Relaxed structures from a DFT study of these cases:
- interstitial Cl in Mo3Si (Pm-3n)
- Cl on Si's site in Mo3Si (Pm-3n)
- off-center Cl on Mo's site in Mo3Si (Pm-3n)

They can include metastable forms and reference structures, such as a clean host or a free molecule. Learned potentials proposed many of the starting structures, and made any amorphous part.

A periodic cell (ClMo162Si54), relaxed in r2SCAN:
217
Lattice="14.6531 0 0 0 14.6531 0 0 0 14.6531" pbc="T T T"
Si 9.744 0 0.019
Mo 6.108 2.448 0.003
Mo 8.544 2.446 0.003
Mo 10.983 2.448 0.005
Si 9.769 4.882 0.003
Mo 8.551 7.316 0.001
Mo 10.984 7.321 0
Si 0.019 9.744 0
Si 9.768 9.756 0
Mo 13.398 12.081 0.019
Mo 3.7 12.168 0
Mo 6.123 12.191 0
Mo 10.966 12.192 -0.001
Cl 0.788 0.788 0.788
Mo 2.457 4.919 1.202
Mo 7.327 4.884 1.222
Mo 12.201 4.891 1.232
Mo 2.458 9.761 1.222
Mo 7.337 9.756 1.222
Mo 12.204 9.751 1.225
Mo 2.756 14.493 1.248
Mo 7.339 14.646 1.233
Mo 12.164 14.634 1.25
Si 7.328 2.439 2.446
Mo 4.896 3.656 2.444
Mo 9.761 3.664 2.45
Mo 0.003 6.108 2.448
Mo 4.893 6.103 2.443
Mo 9.764 6.105 2.448
Si 2.446 7.328 2.439
Si 7.33 7.322 2.444
Si 12.211 7.322 2.444
Mo 0.003 8.544 2.446
Mo 4.894 8.536 2.446
Mo 9.77 8.542 2.446
Mo 0.005 10.983 2.448
Mo 9.773 10.982 2.447
Si 12.201 12.207 2.45
Mo 4.919 1.202 2.457
Mo 9.761 1.222 2.458
Si 2.488 2.488 2.488
Si 12.172 2.456 2.459
Mo 14.649 3.676 2.454
Mo 4.905 10.972 2.451
Si 2.459 12.172 2.456
Si 7.357 12.191 2.45
Mo 4.977 13.389 2.483
Mo 9.762 13.424 2.453
Mo 14.638 13.402 2.515
Mo 14.493 1.248 2.756
Mo 12.168 0 3.7
Mo 2.444 4.896 3.656
Mo 7.324 4.883 3.665
Mo 12.207 4.893 3.675
Mo 2.45 9.761 3.664
Mo 7.331 9.76 3.667
Mo 12.212 9.764 3.662
Mo 2.454 14.649 3.676
Mo 7.346 14.649 3.681
Mo 3.656 2.444 4.896
Mo 6.103 2.443 4.893
Mo 8.536 2.446 4.894
Mo 1.202 2.457 4.919
Mo 10.972 2.451 4.905
Si 4.883 4.883 4.883
Si 9.762 4.889 4.889
Si 14.651 4.887 4.891
Mo 1.222 7.327 4.884
Mo 3.665 7.324 4.883
Mo 6.107 7.323 4.886
Mo 8.548 7.324 4.888
Mo 10.99 7.329 4.886
Mo 13.432 7.328 4.885
Si 0.003 9.769 4.882
Si 4.889 9.762 4.889
Si 9.77 9.764 4.887
Mo 1.232 12.201 4.891
Mo 3.675 12.207 4.893
Mo 6.116 12.197 4.903
Mo 8.55 12.202 4.895
Mo 10.989 12.204 4.893
Mo 13.43 12.205 4.887
Si 4.891 14.651 4.887
Si 9.756 14.651 4.9
Mo 13.389 2.483 4.977
Si 14.645 14.623 4.962
Mo 2.448 0.003 6.108
Mo 12.191 0 6.123
Mo 2.443 4.893 6.103
Mo 7.323 4.886 6.107
Mo 12.197 4.903 6.116
Mo 2.448 9.764 6.105
Mo 7.33 9.763 6.108
Mo 12.209 9.765 6.105
Mo 7.324 14.65 6.114
Mo 4.884 1.222 7.327
Mo 9.756 1.222 7.337
Mo 14.646 1.233 7.339
Si 2.439 2.446 7.328
Si 7.322 2.444 7.33
Mo 4.883 3.665 7.324
Mo 9.76 3.667 7.331
Mo 14.649 3.681 7.346
Mo 4.886 6.107 7.323
Mo 9.763 6.108 7.33
Mo 14.65 6.114 7.324
Si 2.444 7.33 7.322
Si 7.326 7.326 7.326
Si 12.209 7.333 7.328
Mo 4.888 8.548 7.324
Mo 9.767 8.547 7.326
Mo 0.001 8.551 7.316
Mo 0 10.984 7.321
Mo 4.886 10.99 7.329
Mo 9.767 10.987 7.33
Si 2.444 12.211 7.322
Si 7.328 12.209 7.333
Si 12.207 12.205 7.321
Mo 4.885 13.432 7.328
Mo 9.765 13.43 7.332
Mo 14.65 13.428 7.338
Si 12.191 2.45 7.357
Mo 2.446 0.003 8.544
Mo 2.446 4.894 8.536
Mo 7.324 4.888 8.548
Mo 2.446 9.77 8.542
Mo 7.326 9.767 8.547
Mo 12.208 9.766 8.546
Mo 12.203 14.651 8.546
Mo 7.316 0.001 8.551
Mo 12.202 4.895 8.55
Si 0 0.019 9.744
Mo 13.425 12.199 9.744
Si 4.882 0.003 9.769
Si 9.756 0 9.768
Mo 3.664 2.45 9.761
Mo 6.105 2.448 9.764
Mo 8.542 2.446 9.77
Mo 10.982 2.447 9.773
Mo 1.222 2.458 9.761
Mo 13.424 2.453 9.762
Si 4.889 4.889 9.762
Si 9.764 4.887 9.77
Si 14.651 4.9 9.756
Mo 1.222 7.337 9.756
Mo 3.667 7.331 9.76
Mo 6.108 7.33 9.763
Mo 8.547 7.326 9.767
Mo 10.987 7.33 9.767
Mo 13.43 7.332 9.765
Si 0 9.768 9.756
Si 4.887 9.77 9.764
Si 9.767 9.767 9.767
Mo 1.225 12.204 9.751
Mo 3.662 12.212 9.764
Mo 6.105 12.209 9.765
Mo 8.546 12.208 9.766
Mo 10.988 12.207 9.765
Mo 2.448 0.005 10.983
Mo 7.321 0 10.984
Mo 12.192 -0.001 10.966
Mo 2.451 4.905 10.972
Mo 7.329 4.886 10.99
Mo 12.204 4.893 10.989
Mo 2.447 9.773 10.982
Mo 7.33 9.767 10.987
Mo 12.207 9.765 10.988
Mo 0.019 13.398 12.081
Mo 4.891 1.232 12.201
Mo 9.751 1.225 12.204
Mo 14.634 1.25 12.164
Si 7.322 2.444 12.211
Si 12.207 2.45 12.201
Si 2.456 2.459 12.172
Mo 0 3.7 12.168
Mo 4.893 3.675 12.207
Mo 9.764 3.662 12.212
Mo 0 6.123 12.191
Mo 4.903 6.116 12.197
Mo 9.765 6.105 12.209
Si 7.333 7.328 12.209
Si 12.205 7.321 12.207
Si 2.45 7.357 12.191
Mo 9.766 8.546 12.208
Mo 14.651 8.546 12.203
Mo 4.895 8.55 12.202
Mo -0.001 10.966 12.192
Mo 4.893 10.989 12.204
Mo 9.765 10.988 12.207
Si 2.45 12.201 12.207
Si 7.321 12.207 12.205
Si 12.201 12.201 12.201
Mo 4.887 13.43 12.205
Mo 9.744 13.425 12.199
Mo 12.081 0.019 13.398
Mo 7.328 4.885 13.432
Mo 12.205 4.887 13.43
Mo 2.483 4.977 13.389
Mo 12.199 9.744 13.425
Mo 2.453 9.762 13.424
Mo 7.332 9.765 13.43
Mo 2.515 14.638 13.402
Mo 7.338 14.65 13.428
Si 14.273 14.273 14.273
Mo 1.248 2.756 14.493
Mo 3.676 2.454 14.649
Mo 13.402 2.515 14.638
Si 14.623 4.962 14.645
Mo 1.233 7.339 14.646
Mo 3.681 7.346 14.649
Mo 1.25 12.164 14.634
Si 4.962 14.645 14.623
Si 4.887 4.891 14.651
Mo 6.114 7.324 14.65
Mo 13.428 7.338 14.65
Si 4.9 9.756 14.651
Mo 8.546 12.203 14.651

A periodic cell (ClMo162Si53), relaxed in r2SCAN:
216
Lattice="14.6531 0 0 0 14.6531 0 0 0 14.6531" pbc="T T T"
Si 4.881 0.001 0.001
Mo 6.114 2.44 0
Mo 8.547 2.44 -0.001
Mo 10.988 2.447 0
Mo 1.245 2.514 0
Mo 3.678 2.463 0.001
Mo 13.41 2.483 -0.001
Si 0.001 4.881 0.001
Si 4.887 4.889 0
Si 9.769 4.884 0
Mo 1.221 7.326 -0.001
Mo 3.666 7.329 -0.001
Mo 6.106 7.327 -0.001
Mo 8.548 7.326 0
Mo 10.988 7.323 -0.001
Si 4.884 9.769 -0.001
Si 9.767 9.766 -0.001
Mo 3.662 12.201 0
Mo 6.105 12.21 0
Mo 8.548 12.208 -0.001
Cl 0.245 0.245 0.245
Mo 2.514 0 1.245
Mo 7.326 -0.001 1.221
Mo 2.45 4.895 1.225
Mo 7.328 4.885 1.221
Mo 12.209 4.886 1.224
Mo 2.445 9.765 1.223
Mo 7.326 9.768 1.221
Mo 12.205 9.761 1.223
Mo 12.156 14.644 1.215
Mo 9.765 1.223 2.445
Si 7.33 2.442 2.443
Si 12.205 2.446 2.449
Mo 4.891 3.667 2.445
Mo 9.766 3.664 2.443
Mo 0 6.114 2.44
Mo 4.888 6.108 2.444
Mo 9.768 6.107 2.443
Si 2.443 7.33 2.442
Si 7.328 7.326 2.442
Si 12.21 7.326 2.442
Mo -0.001 8.547 2.44
Mo 4.887 8.547 2.443
Mo 9.767 8.546 2.443
Mo 0 10.988 2.447
Mo 4.886 10.989 2.443
Mo 9.766 10.989 2.442
Si 2.449 12.205 2.446
Si 7.329 12.21 2.442
Si 12.208 12.206 2.44
Mo 4.893 13.43 2.448
Mo 9.767 13.431 2.442
Mo 0 1.245 2.514
Mo 4.895 1.225 2.45
Si 2.46 2.46 2.46
Mo 0.001 3.678 2.463
Mo -0.001 13.41 2.483
Mo 2.463 0.001 3.678
Mo 7.329 -0.001 3.666
Mo 12.201 0 3.662
Mo 2.445 4.891 3.667
Mo 7.328 4.885 3.664
Mo 12.208 4.887 3.665
Mo 2.443 9.766 3.664
Mo 7.327 9.768 3.663
Mo 12.21 9.766 3.663
Si 0.001 0.001 4.881
Si 4.889 0 4.887
Si 9.769 -0.001 4.884
Mo 3.667 2.445 4.891
Mo 6.108 2.444 4.888
Mo 8.547 2.443 4.887
Mo 10.989 2.443 4.886
Mo 13.43 2.448 4.893
Mo 1.225 2.45 4.895
Si 0 4.887 4.889
Si 4.887 4.887 4.887
Si 9.768 4.885 4.885
Mo 1.221 7.328 4.885
Mo 3.664 7.328 4.885
Mo 6.106 7.328 4.885
Mo 8.548 7.327 4.885
Mo 10.99 7.327 4.884
Mo 13.433 7.327 4.885
Si 0 9.769 4.884
Si 4.885 9.768 4.885
Si 9.768 9.768 4.884
Mo 1.224 12.209 4.886
Mo 3.665 12.208 4.887
Mo 6.108 12.208 4.887
Mo 8.547 12.209 4.886
Mo 10.99 12.209 4.883
Mo 13.431 12.211 4.884
Mo 2.44 0 6.114
Mo 7.327 -0.001 6.106
Mo 12.21 0 6.105
Mo 2.444 4.888 6.108
Mo 7.328 4.885 6.106
Mo 12.208 4.887 6.108
Mo 2.443 9.768 6.107
Mo 7.327 9.768 6.106
Mo 12.209 9.768 6.106
Mo -0.001 1.221 7.326
Mo 4.885 1.221 7.328
Mo 9.768 1.221 7.326
Si 2.442 2.443 7.33
Si 7.326 2.442 7.328
Si 12.21 2.442 7.329
Mo -0.001 3.666 7.329
Mo 4.885 3.664 7.328
Mo 9.768 3.663 7.327
Mo -0.001 6.106 7.327
Mo 4.885 6.106 7.328
Mo 9.768 6.106 7.327
Si 2.442 7.328 7.326
Si 7.326 7.326 7.326
Si 12.211 7.327 7.326
Mo 0 8.548 7.326
Mo 4.885 8.548 7.327
Mo 9.768 8.547 7.327
Mo -0.001 10.988 7.323
Mo 4.884 10.99 7.327
Mo 9.769 10.989 7.326
Si 2.442 12.21 7.326
Si 7.326 12.211 7.327
Si 12.21 12.21 7.325
Mo 4.885 13.433 7.327
Mo 9.768 13.431 7.325
Mo 14.651 13.432 7.322
Mo 2.44 -0.001 8.547
Mo 7.326 0 8.548
Mo 12.208 -0.001 8.548
Mo 2.443 4.887 8.547
Mo 7.327 4.885 8.548
Mo 12.209 4.886 8.547
Mo 2.443 9.767 8.546
Mo 7.327 9.768 8.547
Mo 12.209 9.766 8.545
Si 4.884 0 9.769
Si 9.766 -0.001 9.767
Mo 1.223 2.445 9.765
Mo 3.664 2.443 9.766
Mo 6.107 2.443 9.768
Mo 8.546 2.443 9.767
Mo 10.989 2.442 9.766
Mo 13.431 2.442 9.767
Si -0.001 4.884 9.769
Si 4.885 4.885 9.768
Si 9.768 4.884 9.768
Mo 1.221 7.326 9.768
Mo 3.663 7.327 9.768
Mo 6.106 7.327 9.768
Mo 8.547 7.327 9.768
Mo 10.989 7.326 9.769
Mo 13.431 7.325 9.768
Si -0.001 9.767 9.766
Si 4.884 9.768 9.768
Si 9.768 9.768 9.768
Mo 1.223 12.205 9.761
Mo 3.663 12.21 9.766
Mo 6.106 12.209 9.768
Mo 8.545 12.209 9.766
Mo 10.988 12.209 9.765
Mo 13.43 12.207 9.762
Si 14.65 14.649 9.761
Mo 2.447 0 10.988
Mo 7.323 -0.001 10.988
Mo 2.443 4.886 10.989
Mo 7.327 4.884 10.99
Mo 12.209 4.883 10.99
Mo 2.442 9.766 10.989
Mo 7.326 9.769 10.989
Mo 12.209 9.765 10.988
Mo 12.199 14.651 10.991
Mo 4.886 1.224 12.209
Mo 9.761 1.223 12.205
Mo 14.644 1.215 12.156
Si 2.446 2.449 12.205
Si 7.326 2.442 12.21
Si 12.206 2.44 12.208
Mo 0 3.662 12.201
Mo 4.887 3.665 12.208
Mo 9.766 3.663 12.21
Mo 0 6.105 12.21
Mo 4.887 6.108 12.208
Mo 9.768 6.106 12.209
Si 2.442 7.329 12.21
Si 7.327 7.326 12.211
Si 12.21 7.325 12.21
Mo -0.001 8.548 12.208
Mo 4.886 8.547 12.209
Mo 9.766 8.545 12.209
Mo 4.883 10.99 12.209
Mo 9.765 10.988 12.209
Mo 14.651 10.991 12.199
Si 2.44 12.208 12.206
Si 7.325 12.21 12.21
Si 12.205 12.205 12.205
Mo 4.884 13.431 12.211
Mo 9.762 13.43 12.207
Mo 14.642 13.428 12.172
Mo 2.483 -0.001 13.41
Mo 2.448 4.893 13.43
Mo 7.327 4.885 13.433
Mo 12.211 4.884 13.431
Mo 2.442 9.767 13.431
Mo 7.325 9.768 13.431
Mo 12.207 9.762 13.43
Mo 12.172 14.642 13.428
Mo 7.322 14.651 13.432
Si 14.649 9.761 14.65
Mo 1.215 12.156 14.644
Mo 13.428 12.172 14.642
Si 9.761 14.65 14.649
Mo 13.432 7.322 14.651
Mo 10.991 12.199 14.651

A periodic cell (ClMo161Si54), relaxed in r2SCAN:
216
Lattice="14.6531 0 0 0 14.6531 0 0 0 14.6531" pbc="T T T"
Si 0.025 0.005 0.011
Si 4.859 0.005 0.012
Mo 6.105 7.333 -0.001
Si -0.001 9.782 0.005
Si 4.885 9.782 0.005
Si 9.769 9.769 0.001
Mo 1.217 12.221 0.03
Mo 3.668 12.221 0.03
Mo 6.108 12.214 0.002
Mo 8.548 12.21 0.001
Mo 10.99 12.21 0.001
Mo 13.43 12.214 0.002
Mo 7.346 0.001 1.216
Mo 12.191 0.001 1.216
Mo 7.329 4.888 1.217
Mo 12.209 4.889 1.217
Mo 2.442 4.97 1.183
Mo 2.442 9.792 1.23
Mo 7.327 9.768 1.223
Mo 12.211 9.768 1.223
Mo 2.442 0.003 1.387
Si 2.441 2.679 2.239
Mo 4.949 1.214 2.402
Mo 9.769 1.22 2.44
Mo 14.587 1.215 2.401
Si 7.335 2.445 2.44
Si 12.202 2.445 2.439
Mo 4.886 3.668 2.435
Mo 9.769 3.662 2.44
Mo 14.651 3.668 2.434
Mo -0.001 6.112 2.436
Mo 4.885 6.112 2.436
Mo 9.769 6.105 2.441
Si 7.326 7.325 2.442
Si 12.211 7.325 2.442
Si 2.442 7.358 2.443
Mo 9.769 8.544 2.442
Mo 4.888 8.552 2.443
Mo 14.65 8.552 2.443
Mo 9.769 10.987 2.442
Si 7.332 12.204 2.445
Si 12.205 12.204 2.445
Mo 4.933 13.432 2.441
Mo 9.769 13.427 2.442
Mo 14.605 13.432 2.441
Mo 0.001 10.989 2.454
Mo 4.884 10.989 2.454
Si 2.442 12.27 2.499
Mo 2.442 4.917 3.657
Mo 7.325 4.883 3.663
Mo 12.213 4.883 3.662
Mo 2.442 9.769 3.675
Mo 7.331 9.762 3.665
Mo 12.206 9.762 3.664
Mo 7.356 14.644 3.658
Mo 12.182 14.644 3.658
Cl 2.447 0.698 3.768
Mo 6.113 2.432 4.874
Mo 8.551 2.438 4.887
Mo 10.987 2.438 4.887
Mo 13.424 2.433 4.873
Mo 1.196 2.47 4.907
Mo 3.688 2.472 4.909
Si 4.888 4.883 4.881
Si 9.769 4.88 4.883
Si 14.649 4.882 4.881
Mo 1.22 7.324 4.885
Mo 3.665 7.324 4.885
Mo 6.106 7.324 4.885
Mo 8.549 7.322 4.886
Mo 10.989 7.322 4.886
Mo 13.432 7.324 4.885
Si -0.001 9.764 4.888
Si 4.885 9.764 4.888
Si 9.769 9.762 4.886
Mo 1.218 12.185 4.912
Mo 3.667 12.185 4.912
Mo 6.118 12.189 4.891
Mo 8.552 12.202 4.889
Mo 10.986 12.202 4.889
Mo 13.42 12.189 4.89
Si 4.96 14.59 4.909
Si 9.769 14.648 4.89
Si 14.579 14.591 4.907
Mo 2.442 14.607 6.013
Mo 2.442 4.878 6.099
Mo 7.327 4.879 6.102
Mo 12.21 4.879 6.102
Mo 2.442 9.749 6.114
Mo 7.329 9.76 6.109
Mo 12.208 9.76 6.109
Mo 7.34 14.645 6.112
Mo 12.198 14.645 6.112
Mo 4.895 1.215 7.327
Mo 9.769 1.219 7.332
Mo 14.642 1.215 7.326
Si 2.442 2.407 7.32
Si 7.326 2.437 7.325
Si 12.211 2.437 7.324
Mo -0.001 3.661 7.325
Mo 4.886 3.661 7.325
Mo 9.769 3.66 7.327
Mo 0 6.101 7.326
Mo 4.885 6.101 7.326
Mo 9.769 6.101 7.326
Si 2.442 7.318 7.329
Si 7.326 7.321 7.327
Si 12.211 7.321 7.327
Mo 0 8.543 7.329
Mo 4.884 8.543 7.329
Mo 9.769 8.543 7.329
Mo -0.001 10.98 7.336
Mo 4.886 10.98 7.337
Mo 9.769 10.985 7.329
Si 2.442 12.219 7.324
Si 7.329 12.202 7.334
Si 12.209 12.203 7.334
Mo 4.893 13.418 7.337
Mo 9.769 13.428 7.334
Mo 14.645 13.418 7.336
Mo 2.442 4.874 8.538
Mo 7.328 4.881 8.545
Mo 12.21 4.881 8.545
Mo 2.442 14.641 8.519
Mo 2.442 9.771 8.555
Mo 7.328 9.764 8.55
Mo 12.21 9.764 8.55
Mo 7.327 14.65 8.553
Mo 12.21 14.65 8.553
Si 0.013 0 9.768
Si 4.872 0 9.768
Mo 1.222 2.438 9.761
Mo 3.663 2.438 9.761
Mo 6.107 2.438 9.767
Mo 8.547 2.441 9.769
Mo 10.991 2.441 9.769
Mo 13.43 2.438 9.767
Si 4.886 4.884 9.764
Si 9.769 4.882 9.768
Si 14.651 4.884 9.763
Mo 1.222 7.327 9.768
Mo 3.663 7.327 9.768
Mo 6.106 7.327 9.768
Mo 8.548 7.325 9.77
Mo 10.989 7.325 9.77
Mo 13.432 7.327 9.768
Si 0 9.769 9.774
Si 4.885 9.769 9.774
Si 9.769 9.767 9.771
Mo 1.223 12.213 9.774
Mo 3.661 12.214 9.774
Mo 6.104 12.21 9.776
Mo 8.547 12.209 9.773
Mo 10.991 12.209 9.773
Mo 13.434 12.21 9.776
Si 9.769 14.652 9.772
Mo 2.442 -0.001 11.003
Mo 7.325 -0.001 10.993
Mo 12.213 -0.001 10.993
Mo 2.442 4.886 10.974
Mo 7.327 4.885 10.988
Mo 12.21 4.885 10.987
Mo 2.442 9.776 10.996
Mo 7.326 9.769 10.992
Mo 12.211 9.769 10.992
Mo 0.001 1.223 12.211
Mo 4.883 1.223 12.212
Mo 9.769 1.221 12.21
Si 2.442 2.431 12.199
Si 7.325 2.444 12.209
Si 12.212 2.444 12.208
Mo -0.001 3.667 12.2
Mo 4.885 3.667 12.2
Mo 9.769 3.664 12.209
Mo -0.001 6.109 12.206
Mo 4.885 6.109 12.206
Mo 9.769 6.105 12.209
Si 2.442 7.338 12.207
Si 7.326 7.329 12.21
Si 12.211 7.329 12.21
Mo 9.769 8.547 12.211
Mo 0 8.553 12.211
Mo 4.884 8.553 12.211
Mo 0.005 10.995 12.217
Mo 4.88 10.995 12.217
Mo 9.769 10.989 12.212
Si 2.442 12.236 12.237
Si 7.325 12.21 12.214
Si 12.212 12.21 12.214
Mo 0.004 13.436 12.221
Mo 4.88 13.436 12.221
Mo 9.769 13.432 12.211
Mo 7.321 0.001 13.432
Mo 12.217 0.001 13.431
Mo 2.442 4.901 13.408
Mo 7.327 4.888 13.43
Mo 12.211 4.888 13.429
Mo 2.442 9.786 13.439
Mo 7.327 9.77 13.434
Mo 12.21 9.77 13.434
Mo 2.442 0.01 13.513
Mo 6.112 2.446 14.648
Mo 8.548 2.444 14.649
Mo 10.989 2.444 14.649
Mo 13.424 2.446 14.647
Mo 1.209 2.462 14.617
Mo 3.675 2.463 14.618
Si 4.888 4.896 14.644
Si 14.649 4.896 14.644
Mo 1.219 7.35 14.645
Mo 3.666 7.35 14.645
Si 9.769 14.651 14.648
Si 9.769 4.886 14.651
Mo 8.548 7.328 14.651
Mo 10.99 7.328 14.651
Mo 13.432 7.333 14.652
